Relaxed structures from a DFT study of S substituting for Co at the coincidence interface of Si-terminated CoSi2(111) with bcc Ta(110)

They can include metastable forms and reference structures, such as a clean host or a free molecule. Learned potentials proposed many of the starting structures, and made any amorphous part.

A periodic cell (Co39SSi80Ta64), relaxed in r2SCAN with the first 46 atoms held:
184
Lattice="-7.5171 6.51 0 -11.2757 -6.51 0 -0.9638 0.3663 21.6601" pbc="T T T"
Co -14.222 -3.535 0.444
Co -8.584 -0.28 0.444
Si -12.315 -4.67 0.644
Si -6.677 -1.415 0.644
Si -8.768 -4.629 0.677
Si -3.13 -1.374 0.677
Si -12.531 1.862 0.696
Si -6.893 5.117 0.696
Si -10.67 -1.389 0.8
Si -14.338 -1.29 0.833
Si -5.032 1.866 0.8
Si -8.7 1.965 0.833
Ta -9.664 -2.753 18.799
Ta -4.026 0.502 18.799
Ta -12.078 1.443 18.819
Ta -6.44 4.698 18.819
Ta -12.563 -4.245 18.931
Ta -6.924 -0.99 18.931
Ta -17.401 0.978 18.903
Ta -14.606 2.638 18.903
Ta -11.763 4.233 18.903
Ta -8.968 5.893 18.903
Ta -15.198 -3.142 18.991
Ta -12.2 -1.425 18.959
Ta -14.822 -0.315 18.952
Ta -9.559 0.113 18.991
Ta -6.562 1.83 18.959
Ta -9.183 2.94 18.952
Si -11.538 -5.493 20.914
Si -13.61 -2.161 20.919
Si -5.9 -2.238 20.914
Si -7.972 1.094 20.919
Si -15.421 1.192 20.938
Si -9.783 4.447 20.938
Si -9.727 -1.806 21.067
Si -11.273 0.977 21.098
Si -4.089 1.449 21.067
Si -5.635 4.232 21.098
Co -11.519 -3.186 21.329
Co -5.881 0.069 21.329
Co -7.893 -3.146 21.434
Co -13.409 0.112 21.387
Co -2.255 0.109 21.434
Co -7.771 3.367 21.387
Co -17.198 -0.037 21.517
Co -11.56 3.218 21.517
Si -10.688 -3.488 2.184
Si -6.96 -3.489 2.166
Si -16.341 -0.25 2.214
Si -12.585 -0.212 2.23
Si -5.043 -0.228 2.182
Si -1.326 -0.241 2.169
Si -10.71 3.013 2.216
Si -6.945 3.033 2.228
Si -14.591 -3.421 2.566
Si -8.958 -0.163 2.564
Co -8.844 -4.575 2.94
Co -12.633 -4.525 2.876
Co -6.991 -1.259 2.859
Co -10.789 -1.342 3.05
Co -3.21 -1.309 2.959
Co -12.62 1.959 2.968
Co -6.979 5.198 2.953
Co -14.477 -1.242 3.097
Co -5.141 1.916 3.063
Co -8.85 2.014 3.09
Si -10.744 -5.651 3.708
Si -8.846 -2.416 3.742
Si -5.11 -2.383 3.741
Si -3.213 0.841 3.8
Si -14.486 0.909 3.823
Si -10.781 0.901 3.843
Si -6.992 0.882 3.846
Si -8.851 4.164 3.814
Si -5.135 4.161 3.837
Si -12.628 -2.379 3.85
Si -12.638 -4.558 5.229
Si -7.004 -1.288 5.203
Si -8.852 -4.578 5.25
Si -10.784 -1.281 5.329
Si -3.215 -1.309 5.271
Si -12.64 1.957 5.293
Si -5.138 1.994 5.339
Si -6.996 5.2 5.271
Si -14.516 -1.259 5.368
Si -8.891 1.988 5.356
Co -10.769 -5.665 5.995
Co -8.829 -2.354 6.023
Co -12.655 -2.397 6.15
Co -5.151 -2.373 6.072
Co -14.508 0.895 6.149
Co -10.772 0.879 6.146
Co -7.03 0.861 6.146
Co -3.224 0.895 6.143
Co -5.123 4.15 6.141
Co -8.877 4.16 6.134
Si -10.695 -3.485 6.583
Si -5.12 -0.206 6.597
Si -7.051 -3.471 6.845
Si -1.334 -0.212 6.85
Si -10.754 3.056 6.842
Si -14.546 -3.418 6.888
Si -16.412 -0.173 6.868
Si -12.646 -0.203 6.918
Si -8.929 -0.229 6.854
Si -7.002 3.081 6.863
Si -10.817 -5.666 8.282
Si -5.212 -2.655 8.263
Si -8.882 -2.331 8.29
Si -7.336 1.019 8.31
Si -2.963 1.069 8.334
Si -12.797 -2.324 8.399
Si -14.529 0.933 8.421
Si -10.778 0.891 8.416
Si -8.886 4.178 8.39
Si -5.133 4.185 8.402
Co -10.878 -3.451 8.748
S -5.219 -0.206 8.99
Co -16.45 -0.087 9.242
Co -10.851 3.185 9.211
Co -12.613 -0.234 9.318
Co -6.985 3.004 9.253
Co -14.595 -3.465 9.398
Co -7.044 -3.406 9.36
Co -8.91 -0.168 9.375
Co -1.419 -0.196 9.382
Si -9.148 -4.352 9.682
Si -10.753 -1.519 9.706
Si -3.384 -1.167 9.707
Si -5.146 1.853 9.729
Si -14.592 -1.143 9.849
Si -6.943 5.187 9.836
Si -12.478 -4.413 9.906
Si -12.584 1.907 9.89
Si -8.996 2.14 9.871
Si -6.98 -1.217 9.966
Ta -10.935 -3.463 11.804
Ta -5.322 -0.215 11.849
Ta -18.833 0.209 11.833
Ta -2.66 1.323 11.837
Ta -13.209 3.472 11.845
Ta -13.587 -2.374 11.855
Ta -8.348 -1.937 11.899
Ta -16.253 -1.073 11.883
Ta -13.423 0.5 11.905
Ta -7.942 0.9 11.852
Ta -10.622 2.198 11.916
Ta -7.776 3.777 11.891
Ta -10.855 -0.581 11.979
Ta -15.939 1.711 11.986
Ta -5.215 2.651 12.023
Ta -10.311 4.971 12.034
Ta -12.477 -4.324 14.2
Ta -9.653 -2.688 14.229
Ta -12.256 -1.48 14.246
Ta -6.843 -1.067 14.218
Ta -4.02 0.561 14.232
Ta -17.42 0.956 14.232
Ta -11.79 4.204 14.25
Ta -6.373 4.618 14.249
Ta -15.038 -3.1 14.268
Ta -14.837 -0.27 14.262
Ta -9.411 0.161 14.267
Ta -12.013 1.36 14.259
Ta -6.625 1.77 14.26
Ta -14.58 2.602 14.253
Ta -9.193 2.994 14.265
Ta -8.934 5.869 14.252
Ta -11.104 -3.507 16.529
Ta -5.463 -0.251 16.538
Ta -18.825 0.166 16.54
Ta -2.613 1.383 16.549
Ta -13.191 3.418 16.547
Ta -13.67 -2.287 16.594
Ta -8.253 -1.87 16.554
Ta -16.242 -1.058 16.57
Ta -10.854 -0.66 16.573
Ta -13.444 0.548 16.558
Ta -8.034 0.969 16.599
Ta -16.014 1.79 16.55
Ta -10.602 2.196 16.571
Ta -5.21 2.595 16.573
Ta -7.801 3.804 16.558
Ta -10.372 5.047 16.551

A slab (Co39SSi80Ta64), relaxed in r2SCAN with the first 46 atoms held:
184
Lattice="-7.5171 6.51 0 -11.2757 -6.51 0 0 0 32.52" pbc="T T F"
Ta -9.664 -2.753 13.342
Ta -4.026 0.502 13.342
Ta -9.884 -5.532 13.446
Ta -7.089 -3.872 13.446
Ta -4.246 -2.277 13.446
Ta -1.451 -0.617 13.446
Ta -12.078 1.443 13.362
Ta -6.44 4.698 13.362
Ta -12.563 -4.245 13.474
Ta -12.2 -1.425 13.501
Ta -6.924 -0.99 13.474
Ta -14.822 -0.315 13.495
Ta -9.559 0.113 13.534
Ta -6.562 1.83 13.501
Ta -9.183 2.94 13.495
Ta -3.922 3.368 13.534
Si -11.538 -5.493 15.456
Si -13.61 -2.161 15.462
Si -5.9 -2.238 15.456
Si -7.972 1.094 15.462
Si -15.421 1.192 15.481
Si -9.783 4.447 15.481
Si -9.727 -1.806 15.61
Si -11.273 0.977 15.641
Si -4.089 1.449 15.61
Si -5.635 4.232 15.641
Co -11.519 -3.186 15.871
Co -13.409 0.112 15.93
Co -5.881 0.069 15.871
Co -7.771 3.367 15.93
Co -7.893 -3.146 15.977
Co -2.255 0.109 15.977
Co -17.198 -0.037 16.06
Co -11.56 3.218 16.06
Co -9.548 0.086 16.647
Co -3.91 3.341 16.647
Si -13.279 -4.304 16.847
Si -7.641 -1.049 16.847
Si -9.732 -4.263 16.88
Si -4.094 -1.008 16.88
Si -13.495 2.228 16.899
Si -7.856 5.483 16.899
Si -11.634 -1.023 17.003
Si -15.302 -0.924 17.036
Si -5.996 2.232 17.003
Si -9.663 2.331 17.036
S -1.455 -0.65 4.812
Ta -2.608 1.374 6.433
Ta -7.819 3.84 6.436
Ta -11.217 -6.278 6.466
Ta -8.476 -4.699 6.511
Ta -11.087 -3.455 6.513
Ta -5.717 -3.104 6.512
Ta -13.674 -2.269 6.496
Ta -8.278 -1.854 6.515
Ta -2.975 -1.52 6.467
Ta -16.232 -1.076 6.509
Ta -10.855 -0.645 6.521
Ta -5.477 -0.211 6.508
Ta -13.427 0.565 6.517
Ta -8.034 0.979 6.495
Ta -10.621 2.169 6.516
Ta -5.216 2.611 6.465
Ta -12.504 -4.309 8.738
Ta -15.087 -3.091 8.744
Ta -1.458 -0.644 8.717
Ta -4.045 0.586 8.728
Ta -6.627 1.801 8.741
Ta -9.211 3.018 8.743
Ta -6.392 4.634 8.731
Ta -9.892 -5.52 8.783
Ta -7.095 -3.9 8.775
Ta -9.683 -2.67 8.774
Ta -4.3 -2.28 8.783
Ta -12.27 -1.463 8.779
Ta -6.869 -1.04 8.772
Ta -14.847 -0.252 8.776
Ta -9.444 0.174 8.781
Ta -12.029 1.381 8.779
Ta -11.322 -6.343 11.078
Ta -8.501 -4.71 11.09
Ta -11.121 -3.503 11.079
Ta -5.685 -3.086 11.092
Ta -13.693 -2.284 11.133
Ta -8.266 -1.853 11.097
Ta -2.862 -1.453 11.076
Ta -16.256 -1.049 11.097
Ta -10.862 -0.647 11.113
Ta -5.467 -0.238 11.077
Ta -13.448 0.549 11.094
Ta -8.037 0.989 11.134
Ta -2.626 1.385 11.076
Ta -10.605 2.214 11.099
Ta -5.224 2.608 11.094
Ta -7.812 3.82 11.074
Si -11.636 -3.128 18.398
Si -7.91 -3.133 18.382
Si -17.289 0.11 18.428
Si -13.525 0.142 18.44
Si -5.991 0.126 18.396
Si -2.266 0.121 18.375
Si -11.65 3.371 18.427
Si -7.885 3.394 18.444
Si -9.877 0.191 18.776
Si -4.237 3.432 18.777
Co -13.562 -4.183 19.091
Co -4.149 -0.958 19.149
Co -7.926 -0.921 19.082
Co -9.798 -4.218 19.154
Co -13.561 2.316 19.163
Co -7.921 5.567 19.167
Co -11.719 -0.983 19.254
Co -15.414 -0.892 19.292
Co -6.077 2.265 19.265
Co -9.779 2.376 19.305
Si -6.048 -2.025 19.946
Si -11.686 -5.287 19.963
Si -9.785 -2.063 19.978
Si -13.555 -2.042 20.047
Si -7.921 1.216 20.05
Si -4.146 1.189 20.001
Si -15.433 1.268 19.992
Si -11.715 1.251 20.026
Si -9.79 4.527 20.024
Si -6.075 4.504 20.03
Si -13.552 -4.197 21.468
Si -9.809 -4.208 21.498
Si -7.919 -0.942 21.476
Si -4.162 -0.938 21.477
Si -13.564 2.321 21.511
Si -7.922 5.568 21.499
Si -11.691 -0.95 21.56
Si -15.443 -0.94 21.584
Si -9.805 2.345 21.599
Si -6.04 2.292 21.573
Co -6.04 -2.008 22.238
Co -11.699 -5.284 22.271
Co -13.567 -2.05 22.317
Co -9.789 -2.034 22.257
Co -15.441 1.24 22.284
Co -11.69 1.227 22.302
Co -7.934 1.212 22.318
Co -4.13 1.218 22.305
Co -9.808 4.534 22.332
Co -6.056 4.474 22.306
Si -11.665 -3.107 23.067
Si -7.918 -3.103 23.051
Si -13.568 0.142 23.069
Si -9.813 0.125 23.082
Si -6.048 0.15 23.067
Si -17.319 0.154 23.058
Si -2.277 0.162 23.079
Si -11.697 3.397 23.066
Si -7.934 3.388 23.081
Si -4.176 3.395 23.087
Si -11.71 -5.301 24.577
Si -13.57 -2.019 24.6
Si -9.808 -2.048 24.568
Si -6.049 -2.021 24.553
Si -15.447 1.225 24.589
Si -11.685 1.229 24.604
Si -7.933 1.224 24.611
Si -4.138 1.216 24.594
Si -9.818 4.536 24.61
Si -6.036 4.468 24.598
Co -7.901 -3.102 25.33
Co -13.572 0.147 25.349
Co -11.68 -3.169 25.361
Co -9.809 0.102 25.367
Co -17.355 0.159 25.352
Co -6.013 0.181 25.363
Co -4.18 3.348 25.384
Co -11.648 3.419 25.362
Co -7.995 3.426 25.375
Si -9.749 -4.172 25.996
Si -13.562 -4.059 26.044
Si -15.457 -0.95 26.009
Si -11.693 -0.976 26.01
Si -4.292 -1.005 26.019
Si -7.902 -0.94 26.013
Si -9.819 2.243 26.016
Si -13.545 2.327 25.998
Si -6.123 2.35 26.014
Si -7.817 5.512 26.015

A slab (Co39SSi80Ta64), relaxed in r2SCAN with the first 46 atoms held:
184
Lattice="-7.5171 6.51 0 -11.2757 -6.51 0 0 0 32.52" pbc="T T F"
Ta -9.664 -2.753 13.342
Ta -4.026 0.502 13.342
Ta -9.884 -5.532 13.446
Ta -7.089 -3.872 13.446
Ta -4.246 -2.277 13.446
Ta -1.451 -0.617 13.446
Ta -12.078 1.443 13.362
Ta -6.44 4.698 13.362
Ta -12.563 -4.245 13.474
Ta -12.2 -1.425 13.501
Ta -6.924 -0.99 13.474
Ta -14.822 -0.315 13.495
Ta -9.559 0.113 13.534
Ta -6.562 1.83 13.501
Ta -9.183 2.94 13.495
Ta -3.922 3.368 13.534
Si -11.538 -5.493 15.456
Si -13.61 -2.161 15.462
Si -5.9 -2.238 15.456
Si -7.972 1.094 15.462
Si -15.421 1.192 15.481
Si -9.783 4.447 15.481
Si -9.727 -1.806 15.61
Si -11.273 0.977 15.641
Si -4.089 1.449 15.61
Si -5.635 4.232 15.641
Co -11.519 -3.186 15.871
Co -13.409 0.112 15.93
Co -5.881 0.069 15.871
Co -7.771 3.367 15.93
Co -7.893 -3.146 15.977
Co -2.255 0.109 15.977
Co -17.198 -0.037 16.06
Co -11.56 3.218 16.06
Co -9.548 0.086 16.647
Co -3.91 3.341 16.647
Si -13.279 -4.304 16.847
Si -7.641 -1.049 16.847
Si -9.732 -4.263 16.88
Si -4.094 -1.008 16.88
Si -13.495 2.228 16.899
Si -7.856 5.483 16.899
Si -11.634 -1.023 17.003
Si -15.302 -0.924 17.036
Si -5.996 2.232 17.003
Si -9.663 2.331 17.036
Ta -11.328 -6.34 6.5
Ta -8.504 -4.713 6.5
Ta -11.089 -3.485 6.503
Ta -5.69 -3.085 6.5
Ta -13.674 -2.271 6.511
Ta -8.273 -1.862 6.5
Ta -2.866 -1.458 6.5
Ta -16.259 -1.053 6.503
Ta -10.856 -0.642 6.509
Ta -5.451 -0.23 6.502
Ta -13.435 0.574 6.503
Ta -8.036 0.985 6.51
Ta -2.635 1.392 6.5
Ta -10.621 2.201 6.504
Ta -5.218 2.613 6.51
Ta -7.797 3.829 6.503
Ta -9.916 -5.527 8.751
Ta -12.503 -4.304 8.758
Ta -7.096 -3.9 8.752
Ta -15.084 -3.084 8.772
Ta -9.684 -2.675 8.755
Ta -4.278 -2.272 8.751
Ta -12.268 -1.459 8.771
Ta -6.865 -1.049 8.758
Ta -1.458 -0.645 8.752
Ta -14.851 -0.242 8.763
Ta -9.447 0.171 8.772
Ta -4.046 0.581 8.755
Ta -12.029 1.385 8.759
Ta -6.63 1.797 8.771
Ta -9.213 3.013 8.763
Ta -6.391 4.64 8.759
Ta -11.319 -6.34 11.082
Ta -8.505 -4.71 11.08
Ta -11.114 -3.496 11.081
Ta -5.681 -3.085 11.081
Ta -13.685 -2.274 11.136
Ta -8.262 -1.864 11.09
Ta -2.867 -1.456 11.08
Ta -16.25 -1.046 11.1
Ta -10.862 -0.646 11.105
Ta -5.476 -0.241 11.081
Ta -13.452 0.56 11.088
Ta -8.047 0.981 11.135
Ta -2.625 1.391 11.09
Ta -10.612 2.209 11.1
Ta -5.225 2.609 11.105
Ta -7.814 3.815 11.088
Si -11.631 -3.129 18.398
Si -7.904 -3.136 18.383
Si -17.283 0.11 18.429
Si -13.523 0.139 18.442
Si -5.994 0.122 18.396
Si -2.266 0.118 18.375
Si -11.648 3.362 18.428
Si -7.885 3.391 18.441
Si -9.874 0.176 18.779
Si -4.241 3.434 18.776
Co -13.564 -4.18 19.079
Co -4.151 -0.966 19.139
Co -7.92 -0.93 19.092
Co -9.79 -4.216 19.15
Co -13.557 2.309 19.17
Co -7.916 5.564 19.157
Co -11.72 -0.988 19.262
Co -15.411 -0.894 19.303
Co -6.08 2.263 19.262
Co -9.774 2.361 19.299
Si -11.684 -5.287 19.943
Si -9.784 -2.068 19.99
Si -13.554 -2.048 20.049
Si -6.043 -2.031 19.954
Si -11.71 1.247 20.034
Si -4.143 1.182 19.982
Si -15.433 1.267 20.001
Si -9.787 4.522 20
Si -6.075 4.5 20.03
Si -7.917 1.208 20.059
Si -13.553 -4.207 21.453
Si -9.802 -4.21 21.494
Si -7.917 -0.949 21.491
Si -4.159 -0.949 21.466
Si -13.564 2.314 21.521
Si -7.919 5.561 21.488
Si -11.687 -0.954 21.574
Si -15.441 -0.943 21.596
Si -9.797 2.323 21.594
Si -6.044 2.287 21.567
Co -11.693 -5.285 22.235
Co -13.564 -2.062 22.325
Co -9.787 -2.04 22.275
Co -6.038 -2.017 22.251
Co -15.441 1.237 22.298
Co -11.685 1.226 22.315
Co -7.925 1.202 22.334
Co -4.136 1.212 22.268
Co -9.802 4.511 22.29
Co -6.056 4.469 22.312
Si -11.662 -3.115 23.067
Si -7.918 -3.108 23.073
Si -17.322 0.148 23.056
Si -13.563 0.138 23.08
Si -9.808 0.124 23.098
Si -6.038 0.139 23.077
Si -2.275 0.147 23.104
Si -11.691 3.397 23.072
Si -7.928 3.378 23.082
Si -4.173 3.384 23.086
Si -11.69 -5.302 24.509
Si -4.149 1.217 24.529
Si -9.792 4.491 24.539
Si -9.832 -2.051 24.596
Si -13.572 -2 24.613
Si -6.066 -2.032 24.574
Si -15.475 1.206 24.612
Si -7.901 1.226 24.637
Si -11.684 1.259 24.627
Si -5.992 4.438 24.614
Co -11.738 -3.201 25.368
Co -7.934 -3.12 25.35
Co -17.405 0.112 25.357
Co -9.803 0.125 25.378
Co -5.956 0.148 25.384
Co -13.575 0.161 25.357
Co -4.116 3.312 25.39
Co -11.637 3.485 25.375
Co -7.953 3.458 25.388
Si -9.797 -4.205 26.01
Si -15.471 -0.966 26.017
Si -11.685 -0.989 26.007
Si -7.888 -0.934 26.021
Si -9.799 2.29 26.022
Si -6.088 2.332 26.039
Si -13.529 2.351 26.007
Si -8.015 5.611 26.044
Si -13.559 -4.314 26.069
Si -4.079 -0.89 26.065
S -2.268 0.136 27.174
